Relaxed structures from a DFT study of atomic O adsorbed on Si-terminated ZrSi2(021) (axes c < a < b)

They can include metastable forms and reference structures, such as a clean host or a free molecule. Learned potentials proposed many of the starting structures, and made any amorphous part.

A slab (OSi36Zr18), relaxed in rev-vdW-DF2 with the first 30 atoms held:
55
Lattice="9.9472 0 0 -3.7619 9.2084 0 0 0 22.5" pbc="T T F"
Si 2.498 0.55 6
Si 4.559 3.619 6
Si 6.621 6.689 6
Si 7.399 1.712 6.352
Si -0.487 4.781 6.352
Si 1.575 7.851 6.352
Zr 9.669 0.187 7.045
Zr 1.783 3.256 7.045
Zr 3.845 6.326 7.045
Zr 4.782 1.242 7.301
Zr 6.844 4.311 7.301
Zr -1.041 7.381 7.301
Si -0.833 2.787 7.994
Si 1.229 5.856 7.994
Si 3.291 8.926 7.994
Si 2.007 0.879 8.345
Si 4.068 3.949 8.345
Si 6.13 7.018 8.345
Si 5.917 2.707 9.291
Si -1.969 5.777 9.291
Si 0.093 8.846 9.291
Si 8.756 0.8 9.642
Si 0.871 3.869 9.642
Si 2.932 6.939 9.642
Zr 3.141 2.345 10.335
Zr 5.202 5.414 10.335
Zr -2.683 8.484 10.335
Zr 6.14 0.33 10.591
Zr 8.202 3.4 10.591
Zr 0.316 6.469 10.591
Si 0.514 1.879 11.293
Si 2.577 4.951 11.279
Si 4.64 8.021 11.293
Si 5.39 3.061 11.669
Si -2.468 6.12 11.655
Si -0.414 9.179 11.655
Si 7.198 1.847 12.595
Si -0.644 4.862 12.603
Si 1.44 7.966 12.603
Si 2.246 2.939 13.022
Si 4.314 6.017 13.022
Si -3.529 9.052 12.954
Zr 4.526 1.38 13.629
Zr 6.619 4.496 13.629
Zr -1.237 7.513 13.622
Zr -0.445 2.39 13.939
Zr 1.662 5.565 13.899
Zr 3.804 8.716 13.939
Si 1.839 0.973 14.505
Si 3.857 4.091 14.539
Si 5.98 7.137 14.505
Si -0.871 4.979 14.939
Si 1.247 8.132 14.939
Si 6.82 2.1 15.04
O 8.22 1.16 15.303

A slab (OSi36Zr18), relaxed in rev-vdW-DF2 with the first 30 atoms held:
55
Lattice="9.9472 0 0 -3.7619 9.2084 0 0 0 22.5" pbc="T T F"
Si 2.498 0.55 6
Si 4.559 3.619 6
Si 6.621 6.689 6
Si 7.399 1.712 6.352
Si -0.487 4.781 6.352
Si 1.575 7.851 6.352
Zr 9.669 0.187 7.045
Zr 1.783 3.256 7.045
Zr 3.845 6.326 7.045
Zr 4.782 1.242 7.301
Zr 6.844 4.311 7.301
Zr -1.041 7.381 7.301
Si -0.833 2.787 7.994
Si 1.229 5.856 7.994
Si 3.291 8.926 7.994
Si 2.007 0.879 8.345
Si 4.068 3.949 8.345
Si 6.13 7.018 8.345
Si 5.917 2.707 9.291
Si -1.969 5.777 9.291
Si 0.093 8.846 9.291
Si 8.756 0.8 9.642
Si 0.871 3.869 9.642
Si 2.932 6.939 9.642
Zr 3.141 2.345 10.335
Zr 5.202 5.414 10.335
Zr -2.683 8.484 10.335
Zr 6.14 0.33 10.591
Zr 8.202 3.4 10.591
Zr 0.316 6.469 10.591
Si 0.51 1.884 11.279
Si 2.581 4.961 11.28
Si 4.631 8.012 11.28
Si -0.398 9.176 11.643
Si 5.407 3.059 11.656
Si -2.488 6.115 11.657
Si 7.242 1.833 12.603
Si -0.658 4.88 12.603
Si 1.41 7.961 12.593
Si 2.276 2.979 12.938
Si -3.597 9.045 12.938
Si 4.337 5.995 13.022
Zr 4.572 1.408 13.619
Zr 6.637 4.449 13.644
Zr -1.275 7.513 13.619
Zr 1.673 5.568 13.866
Zr 3.724 8.622 13.865
Zr -0.338 2.454 14.046
Si 1.93 0.932 14.439
Si 3.867 4.053 14.545
Si 5.956 7.164 14.545
Si 7.013 1.955 14.935
Si -0.861 5.046 14.935
Si 1.197 8.104 14.935
O 0.863 1.65 15.483
